Relaxed crystal structures

RbTaO3 (Pm-3m), relaxed in HSEsol:
{"group": "Pm-3m", "cell": {"a": 3.999}, "sites": [["Rb", "1a", 0, 0, 0], ["Ta", "1b", 0.5, 0.5, 0.5], ["O", "3c", 0, 0.5, 0.5]]}
